Relaxed structures from a DFT study of the etch step HCl(g) → Cl (on 1 Ti) + H (on 1 O) (HCl splitting its H-Cl bond, starting over Ti and O) on fluorinated anatase TiO2(001), with 4.7 terminal F per nm²

They can include metastable forms and reference structures, such as a clean host or a free molecule. Learned potentials proposed many of the starting structures, and made any amorphous part.

A slab (ClF12HO66Ti36), relaxed in r2SCAN+rVV10 with the first 57 atoms held:
116
Lattice="11.3252 0 0 0 11.3252 0 0 0 25" pbc="T T F"
F 3.768 4.335 6.008
F 7.544 4.325 6
F 11.319 4.337 6.009
F 3.769 6.906 6.008
F 7.546 6.896 6.016
F 11.319 6.907 6.008
O 3.77 1.609 6.82
O 7.545 1.607 6.821
O 11.318 1.609 6.819
O 3.769 9.633 6.819
O 7.543 9.63 6.817
O 11.321 9.633 6.818
Ti 3.769 3.296 7.407
Ti 7.544 3.295 7.405
Ti 11.319 3.296 7.407
Ti 3.769 7.946 7.407
Ti 7.545 7.944 7.408
Ti 11.32 7.946 7.406
Ti 3.769 11.283 7.59
Ti 7.544 11.28 7.59
Ti 11.319 11.283 7.589
O 1.882 3.5 7.858
O 5.658 3.503 7.857
O 9.432 3.503 7.857
O 1.882 7.74 7.858
O 5.657 7.74 7.858
O 9.433 7.743 7.859
O 1.882 11.284 7.949
O 5.657 11.283 7.949
O 9.432 11.28 7.949
O 3.77 3.715 9.383
O 7.545 3.715 9.383
O 11.32 3.714 9.383
O 3.77 7.529 9.384
O 7.545 7.529 9.384
O 11.32 7.528 9.384
O 3.769 11.283 9.504
O 7.545 11.282 9.504
O 11.319 11.285 9.504
Ti 1.884 3.74 9.813
Ti 5.659 3.74 9.813
Ti 9.433 3.74 9.813
Ti 1.882 7.504 9.814
Ti 5.657 7.505 9.814
Ti 9.433 7.505 9.813
Ti 1.882 11.285 9.899
Ti 5.657 11.286 9.899
Ti 9.432 11.286 9.899
O 1.883 5.622 10.229
O 5.657 5.622 10.229
O 9.433 5.622 10.229
O 1.882 1.847 10.27
O 5.657 1.847 10.27
O 9.431 1.847 10.27
O 1.881 9.396 10.271
O 5.657 9.396 10.271
O 9.433 9.396 10.272
O 1.888 3.741 11.805
O 5.659 3.741 11.804
O 9.429 3.742 11.805
O 1.877 7.501 11.845
O 5.659 7.501 11.846
O 9.44 7.501 11.846
O 1.887 11.287 11.857
O 5.658 11.286 11.857
O 9.43 11.288 11.858
Ti 1.888 1.867 12.203
Ti 5.658 1.867 12.198
Ti 9.428 1.865 12.203
Ti 1.885 5.627 12.262
Ti 5.662 5.627 12.263
Ti 9.437 5.625 12.262
Ti 1.882 9.373 12.281
Ti 5.659 9.374 12.282
Ti 9.436 9.371 12.281
O 3.773 1.862 12.605
O 7.544 1.861 12.605
O 11.321 1.864 12.594
O 3.769 5.601 12.686
O 7.547 5.602 12.686
O 11.321 5.588 12.689
O 3.769 9.397 12.709
O 7.547 9.397 12.708
O 11.321 9.409 12.708
O 5.658 1.872 14.146
O 1.886 1.878 14.155
O 9.43 1.878 14.155
O 1.883 5.426 14.219
O 5.658 5.413 14.214
O 9.434 5.426 14.218
O 1.88 9.59 14.241
O 5.658 9.6 14.239
O 9.436 9.589 14.241
Ti 3.779 1.859 14.521
Ti 7.538 1.859 14.521
Ti 11.321 1.865 14.502
Ti 3.767 5.21 14.664
Ti 7.55 5.21 14.664
Ti 11.321 5.205 14.67
Ti 3.768 9.818 14.684
Ti 7.548 9.817 14.684
Ti 11.321 9.83 14.691
O 3.755 0.185 15.241
O 7.562 0.185 15.241
O 11.32 0.201 15.249
O 3.764 3.534 15.263
O 7.553 3.534 15.262
O 11.321 3.524 15.268
F 3.789 6.242 16.074
F 7.529 6.241 16.074
F 11.322 6.26 16.059
F 3.773 8.813 16.11
F 7.544 8.812 16.109
F 11.321 8.835 16.122
Cl 5.666 1.893 17.482
H 5.664 3.175 17.506

A slab (ClF12HO66Ti36), relaxed in r2SCAN+rVV10 with the first 57 atoms held:
116
Lattice="11.3252 0 0 0 11.3252 0 0 0 25" pbc="T T F"
F 3.768 4.335 6.008
F 7.544 4.325 6
F 11.319 4.337 6.009
F 3.769 6.906 6.008
F 7.546 6.896 6.016
F 11.319 6.907 6.008
O 3.77 1.609 6.82
O 7.545 1.607 6.821
O 11.318 1.609 6.819
O 3.769 9.633 6.819
O 7.543 9.63 6.817
O 11.321 9.633 6.818
Ti 3.769 3.296 7.407
Ti 7.544 3.295 7.405
Ti 11.319 3.296 7.407
Ti 3.769 7.946 7.407
Ti 7.545 7.944 7.408
Ti 11.32 7.946 7.406
Ti 3.769 11.283 7.59
Ti 7.544 11.28 7.59
Ti 11.319 11.283 7.589
O 1.882 3.5 7.858
O 5.658 3.503 7.857
O 9.432 3.503 7.857
O 1.882 7.74 7.858
O 5.657 7.74 7.858
O 9.433 7.743 7.859
O 1.882 11.284 7.949
O 5.657 11.283 7.949
O 9.432 11.28 7.949
O 3.77 3.715 9.383
O 7.545 3.715 9.383
O 11.32 3.714 9.383
O 3.77 7.529 9.384
O 7.545 7.529 9.384
O 11.32 7.528 9.384
O 3.769 11.283 9.504
O 7.545 11.282 9.504
O 11.319 11.285 9.504
Ti 1.884 3.74 9.813
Ti 5.659 3.74 9.813
Ti 9.433 3.74 9.813
Ti 1.882 7.504 9.814
Ti 5.657 7.505 9.814
Ti 9.433 7.505 9.813
Ti 1.882 11.285 9.899
Ti 5.657 11.286 9.899
Ti 9.432 11.286 9.899
O 1.883 5.622 10.229
O 5.657 5.622 10.229
O 9.433 5.622 10.229
O 1.882 1.847 10.27
O 5.657 1.847 10.27
O 9.431 1.847 10.27
O 1.881 9.396 10.271
O 5.657 9.396 10.271
O 9.433 9.396 10.272
O 1.827 3.746 11.793
O 5.714 3.746 11.793
O 9.432 3.736 11.808
O 1.841 7.491 11.833
O 5.7 7.491 11.833
O 9.433 7.506 11.847
O 1.936 11.292 11.876
O 5.605 11.292 11.876
O 9.432 11.292 11.852
Ti 1.907 1.862 12.208
Ti 5.633 1.862 12.208
Ti 9.433 1.864 12.201
Ti 1.821 5.618 12.238
Ti 5.719 5.618 12.238
Ti 9.433 5.634 12.246
Ti 1.905 9.357 12.292
Ti 5.637 9.357 12.292
Ti 9.433 9.385 12.287
O 0.002 1.841 12.599
O 7.538 1.842 12.6
O 3.77 2.029 12.608
O 3.77 5.565 12.627
O 7.568 5.575 12.672
O 11.297 5.576 12.671
O 3.77 9.31 12.662
O 7.544 9.439 12.705
O 11.321 9.439 12.705
O 9.433 1.854 14.161
O 1.892 1.964 14.173
O 5.648 1.966 14.173
O 1.851 5.51 14.194
O 5.688 5.508 14.194
O 9.433 5.483 14.226
O 9.433 9.607 14.243
O 1.881 9.43 14.264
O 5.66 9.43 14.263
Ti 0.002 1.865 14.496
Ti 7.539 1.866 14.496
Ti 3.77 2.011 14.549
Ti 3.77 5.464 14.499
O 3.77 0.108 14.638
Ti 7.559 5.226 14.678
Ti 11.306 5.226 14.678
Ti 3.77 9.708 14.715
Ti 0.006 9.809 14.681
Ti 7.534 9.81 14.682
O 0.062 0.19 15.221
O 7.478 0.191 15.22
O 7.569 3.544 15.249
O 11.296 3.543 15.249
O 3.77 3.771 15.153
F 3.77 7.181 15.183
F 0.007 6.233 16.104
F 7.532 6.235 16.104
F 7.597 8.83 16.127
F 11.269 8.829 16.127
F 3.772 9.652 16.527
H 3.773 0.131 17.044
Cl 3.774 1.436 17.187

A slab (ClF12HO66Ti36), relaxed in r2SCAN+rVV10 with the first 57 atoms held:
116
Lattice="11.3252 0 0 0 11.3252 0 0 0 25" pbc="T T F"
F 3.768 4.335 6.008
F 7.544 4.325 6
F 11.319 4.337 6.009
F 3.769 6.906 6.008
F 7.546 6.896 6.016
F 11.319 6.907 6.008
O 3.77 1.609 6.82
O 7.545 1.607 6.821
O 11.318 1.609 6.819
O 3.769 9.633 6.819
O 7.543 9.63 6.817
O 11.321 9.633 6.818
Ti 3.769 3.296 7.407
Ti 7.544 3.295 7.405
Ti 11.319 3.296 7.407
Ti 3.769 7.946 7.407
Ti 7.545 7.944 7.408
Ti 11.32 7.946 7.406
Ti 3.769 11.283 7.59
Ti 7.544 11.28 7.59
Ti 11.319 11.283 7.589
O 1.882 3.5 7.858
O 5.658 3.503 7.857
O 9.432 3.503 7.857
O 1.882 7.74 7.858
O 5.657 7.74 7.858
O 9.433 7.743 7.859
O 1.882 11.284 7.949
O 5.657 11.283 7.949
O 9.432 11.28 7.949
O 3.77 3.715 9.383
O 7.545 3.715 9.383
O 11.32 3.714 9.383
O 3.77 7.529 9.384
O 7.545 7.529 9.384
O 11.32 7.528 9.384
O 3.769 11.283 9.504
O 7.545 11.282 9.504
O 11.319 11.285 9.504
Ti 1.884 3.74 9.813
Ti 5.659 3.74 9.813
Ti 9.433 3.74 9.813
Ti 1.882 7.504 9.814
Ti 5.657 7.505 9.814
Ti 9.433 7.505 9.813
Ti 1.882 11.285 9.899
Ti 5.657 11.286 9.899
Ti 9.432 11.286 9.899
O 1.883 5.622 10.229
O 5.657 5.622 10.229
O 9.433 5.622 10.229
O 1.882 1.847 10.27
O 5.657 1.847 10.27
O 9.431 1.847 10.27
O 1.881 9.396 10.271
O 5.657 9.396 10.271
O 9.433 9.396 10.272
O 1.874 3.741 11.805
O 5.656 3.741 11.804
O 9.428 3.742 11.803
O 1.884 7.502 11.846
O 5.647 7.501 11.846
O 9.428 7.501 11.846
O 1.874 11.287 11.858
O 5.657 11.287 11.859
O 9.427 11.287 11.858
Ti 1.872 1.866 12.203
Ti 5.657 1.866 12.203
Ti 9.427 1.866 12.197
Ti 1.881 5.626 12.262
Ti 5.651 5.625 12.261
Ti 9.428 5.626 12.262
Ti 1.878 9.372 12.282
Ti 5.652 9.371 12.283
Ti 9.428 9.372 12.284
O 3.765 1.866 12.594
O 7.542 1.869 12.604
O 11.314 1.868 12.604
O 3.766 5.591 12.687
O 7.54 5.603 12.686
O 11.317 5.603 12.687
O 3.766 9.411 12.712
O 7.539 9.398 12.71
O 11.317 9.4 12.708
O 9.428 1.877 14.146
O 1.874 1.866 14.155
O 5.656 1.871 14.154
O 1.881 5.419 14.214
O 5.651 5.416 14.214
O 9.428 5.407 14.211
O 1.879 9.584 14.247
O 5.652 9.578 14.248
O 9.429 9.591 14.243
Ti 3.766 1.86 14.502
Ti 7.549 1.867 14.521
Ti 11.308 1.868 14.52
Ti 3.766 5.2 14.667
Ti 7.539 5.212 14.661
Ti 11.318 5.214 14.66
Ti 3.766 9.825 14.694
Ti 7.537 9.818 14.688
Ti 11.319 9.821 14.688
O 3.768 0.195 15.249
O 7.532 0.185 15.237
O 11.319 0.188 15.241
O 0.006 3.536 15.26
O 3.764 3.519 15.267
O 7.528 3.535 15.263
F 7.543 6.283 16.039
F 11.311 6.288 16.036
F 3.768 6.259 16.052
F 3.762 8.834 16.129
F 7.562 8.859 16.148
F 11.298 8.86 16.146
H 9.457 0.504 17.539
Cl 9.416 1.785 17.494

A slab (ClF12HO66Ti36), relaxed in r2SCAN+rVV10 with the first 57 atoms held:
116
Lattice="11.3252 0 0 0 11.3252 0 0 0 25" pbc="T T F"
F 3.768 4.335 6.008
F 7.544 4.325 6
F 11.319 4.337 6.009
F 3.769 6.906 6.008
F 7.546 6.896 6.016
F 11.319 6.907 6.008
O 3.77 1.609 6.82
O 7.545 1.607 6.821
O 11.318 1.609 6.819
O 3.769 9.633 6.819
O 7.543 9.63 6.817
O 11.321 9.633 6.818
Ti 3.769 3.296 7.407
Ti 7.544 3.295 7.405
Ti 11.319 3.296 7.407
Ti 3.769 7.946 7.407
Ti 7.545 7.944 7.408
Ti 11.32 7.946 7.406
Ti 3.769 11.283 7.59
Ti 7.544 11.28 7.59
Ti 11.319 11.283 7.589
O 1.882 3.5 7.858
O 5.658 3.503 7.857
O 9.432 3.503 7.857
O 1.882 7.74 7.858
O 5.657 7.74 7.858
O 9.433 7.743 7.859
O 1.882 11.284 7.949
O 5.657 11.283 7.949
O 9.432 11.28 7.949
O 3.77 3.715 9.383
O 7.545 3.715 9.383
O 11.32 3.714 9.383
O 3.77 7.529 9.384
O 7.545 7.529 9.384
O 11.32 7.528 9.384
O 3.769 11.283 9.504
O 7.545 11.282 9.504
O 11.319 11.285 9.504
Ti 1.884 3.74 9.813
Ti 5.659 3.74 9.813
Ti 9.433 3.74 9.813
Ti 1.882 7.504 9.814
Ti 5.657 7.505 9.814
Ti 9.433 7.505 9.813
Ti 1.882 11.285 9.899
Ti 5.657 11.286 9.899
Ti 9.432 11.286 9.899
O 1.883 5.622 10.229
O 5.657 5.622 10.229
O 9.433 5.622 10.229
O 1.882 1.847 10.27
O 5.657 1.847 10.27
O 9.431 1.847 10.27
O 1.881 9.396 10.271
O 5.657 9.396 10.271
O 9.433 9.396 10.272
O 1.884 3.741 11.805
O 5.658 3.742 11.803
O 9.43 3.741 11.804
O 1.875 7.501 11.845
O 5.658 7.501 11.846
O 9.436 7.502 11.846
O 1.888 11.287 11.859
O 5.655 11.287 11.858
O 9.428 11.287 11.858
Ti 1.889 1.866 12.204
Ti 5.657 1.867 12.198
Ti 9.429 1.865 12.203
Ti 1.88 5.626 12.261
Ti 5.66 5.626 12.262
Ti 9.434 5.625 12.261
Ti 1.881 9.371 12.282
Ti 5.656 9.373 12.283
Ti 9.433 9.372 12.283
O 3.772 1.872 12.607
O 7.543 1.867 12.604
O 11.321 1.865 12.595
O 3.768 5.604 12.685
O 7.546 5.601 12.686
O 11.318 5.592 12.686
O 3.767 9.396 12.708
O 7.545 9.4 12.709
O 11.319 9.411 12.712
O 5.657 1.877 14.147
O 1.887 1.871 14.156
O 9.43 1.868 14.155
O 1.877 5.42 14.212
O 5.658 5.409 14.211
O 9.433 5.415 14.214
O 1.881 9.576 14.247
O 5.656 9.595 14.242
O 9.432 9.586 14.246
Ti 3.781 1.872 14.524
Ti 7.54 1.865 14.52
Ti 11.323 1.861 14.502
Ti 3.766 5.219 14.657
Ti 7.546 5.21 14.662
Ti 11.318 5.201 14.667
Ti 3.764 9.819 14.688
Ti 7.547 9.821 14.687
Ti 11.319 9.826 14.693
O 3.757 0.186 15.234
O 7.549 0.188 15.244
O 11.322 0.196 15.25
O 3.752 3.543 15.258
O 7.555 3.533 15.265
O 11.319 3.52 15.267
F 3.77 6.301 16.026
F 7.541 6.277 16.043
F 11.317 6.26 16.053
F 7.526 8.849 16.137
F 11.316 8.833 16.127
F 3.792 8.869 16.154
H 5.482 0.497 17.489
Cl 5.546 1.778 17.481

A slab (ClF12HO66Ti36), relaxed in r2SCAN+rVV10 with the first 57 atoms held:
116
Lattice="11.3252 0 0 0 11.3252 0 0 0 25" pbc="T T F"
F 3.768 4.335 6.008
F 7.544 4.325 6
F 11.319 4.337 6.009
F 3.769 6.906 6.008
F 7.546 6.896 6.016
F 11.319 6.907 6.008
O 3.77 1.609 6.82
O 7.545 1.607 6.821
O 11.318 1.609 6.819
O 3.769 9.633 6.819
O 7.543 9.63 6.817
O 11.321 9.633 6.818
Ti 3.769 3.296 7.407
Ti 7.544 3.295 7.405
Ti 11.319 3.296 7.407
Ti 3.769 7.946 7.407
Ti 7.545 7.944 7.408
Ti 11.32 7.946 7.406
Ti 3.769 11.283 7.59
Ti 7.544 11.28 7.59
Ti 11.319 11.283 7.589
O 1.882 3.5 7.858
O 5.658 3.503 7.857
O 9.432 3.503 7.857
O 1.882 7.74 7.858
O 5.657 7.74 7.858
O 9.433 7.743 7.859
O 1.882 11.284 7.949
O 5.657 11.283 7.949
O 9.432 11.28 7.949
O 3.77 3.715 9.383
O 7.545 3.715 9.383
O 11.32 3.714 9.383
O 3.77 7.529 9.384
O 7.545 7.529 9.384
O 11.32 7.528 9.384
O 3.769 11.283 9.504
O 7.545 11.282 9.504
O 11.319 11.285 9.504
Ti 1.884 3.74 9.813
Ti 5.659 3.74 9.813
Ti 9.433 3.74 9.813
Ti 1.882 7.504 9.814
Ti 5.657 7.505 9.814
Ti 9.433 7.505 9.813
Ti 1.882 11.285 9.899
Ti 5.657 11.286 9.899
Ti 9.432 11.286 9.899
O 1.883 5.622 10.229
O 5.657 5.622 10.229
O 9.433 5.622 10.229
O 1.882 1.847 10.27
O 5.657 1.847 10.27
O 9.431 1.847 10.27
O 1.881 9.396 10.271
O 5.657 9.396 10.271
O 9.433 9.396 10.272
O 9.433 3.736 11.809
O 1.836 3.75 11.799
O 5.704 3.75 11.799
O 1.819 7.488 11.823
O 5.721 7.487 11.823
O 9.433 7.5 11.846
O 1.937 11.286 11.878
O 5.604 11.286 11.878
O 9.432 11.294 11.855
Ti 1.951 1.867 12.224
Ti 5.589 1.867 12.224
Ti 9.433 1.862 12.216
Ti 1.783 5.623 12.215
Ti 5.757 5.623 12.215
Ti 9.433 5.631 12.24
Ti 1.908 9.368 12.284
Ti 5.634 9.367 12.284
Ti 9.433 9.387 12.284
O 0.01 1.839 12.614
O 7.529 1.84 12.614
O 3.77 1.987 12.594
O 3.77 5.576 12.589
O 3.77 9.263 12.638
O 7.575 5.556 12.671
O 11.29 5.557 12.671
O 7.546 9.439 12.697
O 11.319 9.438 12.697
O 9.433 1.873 14.174
O 1.92 1.965 14.193
O 5.62 1.967 14.194
O 9.433 5.521 14.239
O 1.857 5.598 14.191
O 5.682 5.596 14.191
O 9.433 9.593 14.238
O 1.88 9.397 14.252
O 5.662 9.395 14.252
Ti 3.77 5.615 14.4
Ti 0.017 1.863 14.492
Ti 7.523 1.864 14.491
O 3.773 0.002 14.601
Ti 3.77 1.767 14.707
Ti 7.563 5.249 14.691
Ti 11.302 5.249 14.692
Ti 3.771 9.544 14.731
Ti 0.005 9.797 14.671
Ti 7.536 9.797 14.671
F 3.769 7.376 14.96
O 0.061 0.179 15.197
O 7.477 0.18 15.195
O 7.545 3.568 15.222
O 11.322 3.567 15.222
O 3.769 3.925 15.217
F 7.603 8.802 16.106
F 11.265 8.798 16.103
H 3.758 3.807 16.183
F 0.023 6.205 16.153
F 7.515 6.209 16.15
F 3.77 9.429 16.486
Cl 3.763 1.71 16.986

A slab (ClF12HO66Ti36), relaxed in r2SCAN+rVV10 with the first 57 atoms held:
116
Lattice="11.3252 0 0 0 11.3252 0 0 0 25" pbc="T T F"
F 3.768 4.335 6.008
F 7.544 4.325 6
F 11.319 4.337 6.009
F 3.769 6.906 6.008
F 7.546 6.896 6.016
F 11.319 6.907 6.008
O 3.77 1.609 6.82
O 7.545 1.607 6.821
O 11.318 1.609 6.819
O 3.769 9.633 6.819
O 7.543 9.63 6.817
O 11.321 9.633 6.818
Ti 3.769 3.296 7.407
Ti 7.544 3.295 7.405
Ti 11.319 3.296 7.407
Ti 3.769 7.946 7.407
Ti 7.545 7.944 7.408
Ti 11.32 7.946 7.406
Ti 3.769 11.283 7.59
Ti 7.544 11.28 7.59
Ti 11.319 11.283 7.589
O 1.882 3.5 7.858
O 5.658 3.503 7.857
O 9.432 3.503 7.857
O 1.882 7.74 7.858
O 5.657 7.74 7.858
O 9.433 7.743 7.859
O 1.882 11.284 7.949
O 5.657 11.283 7.949
O 9.432 11.28 7.949
O 3.77 3.715 9.383
O 7.545 3.715 9.383
O 11.32 3.714 9.383
O 3.77 7.529 9.384
O 7.545 7.529 9.384
O 11.32 7.528 9.384
O 3.769 11.283 9.504
O 7.545 11.282 9.504
O 11.319 11.285 9.504
Ti 1.884 3.74 9.813
Ti 5.659 3.74 9.813
Ti 9.433 3.74 9.813
Ti 1.882 7.504 9.814
Ti 5.657 7.505 9.814
Ti 9.433 7.505 9.813
Ti 1.882 11.285 9.899
Ti 5.657 11.286 9.899
Ti 9.432 11.286 9.899
O 1.883 5.622 10.229
O 5.657 5.622 10.229
O 9.433 5.622 10.229
O 1.882 1.847 10.27
O 5.657 1.847 10.27
O 9.431 1.847 10.27
O 1.881 9.396 10.271
O 5.657 9.396 10.271
O 9.433 9.396 10.272
O 1.946 3.742 11.831
O 5.596 3.742 11.83
O 9.433 3.734 11.8
O 1.817 7.517 11.824
O 5.725 7.516 11.824
O 9.433 7.501 11.847
O 1.829 11.275 11.851
O 5.712 11.275 11.851
O 9.433 11.292 11.862
Ti 1.951 1.865 12.224
Ti 5.589 1.865 12.224
Ti 9.433 1.868 12.216
Ti 1.778 9.378 12.235
Ti 5.763 9.378 12.235
Ti 1.914 5.635 12.266
Ti 5.632 5.634 12.266
Ti 9.435 5.608 12.265
Ti 9.433 9.365 12.26
O 3.771 1.726 12.594
O 0.011 1.893 12.613
O 7.53 1.894 12.614
O 3.77 5.749 12.618
O 3.77 9.431 12.604
O 7.544 5.559 12.677
O 11.321 5.56 12.676
O 7.578 9.443 12.693
O 11.288 9.444 12.693
O 1.919 1.76 14.193
O 5.622 1.762 14.193
O 9.433 1.869 14.174
O 9.433 5.407 14.208
O 1.882 5.622 14.228
O 5.659 5.621 14.229
O 1.856 9.414 14.218
O 5.685 9.412 14.218
O 9.433 9.481 14.272
Ti 3.77 9.407 14.412
Ti 0.017 1.857 14.491
Ti 7.524 1.857 14.491
O 3.77 3.703 14.6
Ti 0.007 5.233 14.646
Ti 7.535 5.233 14.646
Ti 3.771 1.937 14.706
Ti 3.771 5.484 14.72
Ti 7.566 9.778 14.718
Ti 11.3 9.778 14.718
F 3.771 7.637 14.956
O 7.551 0.148 15.204
O 11.314 0.148 15.204
O 0.068 3.537 15.21
O 7.473 3.538 15.211
O 3.771 11.111 15.209
F 7.614 6.297 16.032
F 11.251 6.295 16.033
F 0.034 8.882 16.217
F 7.507 8.884 16.217
H 3.776 11.228 16.175
F 3.77 5.592 16.476
Cl 3.772 1.997 16.985
